Relaxed crystal structures

La8Pt17Sb14 (I4cm), relaxed in r2SCAN:
{"group": "I4cm", "cell": {"a": 12.681, "c": 21.702}, "sites": [["La", "4a", 0, 0, 0], ["La", "4b", 0.5, 0, 0.0045], ["La", "8c", 0.2502, 0.7502, 0.4957], ["La", "16d", 0.0161, 0.2496, 0.2518], ["Pt", "4a", 0, 0, 0.1735], ["Pt", "8c", 0.0841, 0.5841, 0.3766], ["Pt", "8c", 0.1207, 0.6207, 0.6317], ["Pt", "8c", 0.1433, 0.6433, 0.8734], ["Pt", "8c", 0.2337, 0.7337, 0.1996], ["Pt", "16d", 0.0208, 0.2506, 0.556], ["Pt", "16d", 0.112, 0.1254, 0.3732], ["Sb", "4a", 0, 0, 0.2987], ["Sb", "4b", 0.5, 0, 0.277], ["Sb", "8c", 0.0972, 0.5972, 0.1362], ["Sb", "8c", 0.2227, 0.7227, 0.3201], ["Sb", "16d", 0.008, 0.2527, 0.9375], ["Sb", "16d", 0.1262, 0.1491, 0.1232]]}

Pd3Pt4 (P63/m), relaxed in r2SCAN:
{"group": "P6_3/m", "cell": {"a": 7.245, "c": 4.68}, "sites": [["Pt", "2c", "1/3", "2/3", 0.25], ["Pd", "6h", 0.0515, 0.2392, 0.25], ["Pt", "6h", 0.4789, 0.382, 0.25]]}

Pd3Pt4 (Immm), relaxed in r2SCAN:
{"group": "Immm", "cell": {"a": 2.772, "b": 3.939, "c": 19.412}, "sites": [["Pd", "2a", 0, 0, 0], ["Pd", "4i", 0, 0, 0.286], ["Pt", "4i", 0, 0, 0.143], ["Pt", "4i", 0, 0, 0.428]]}
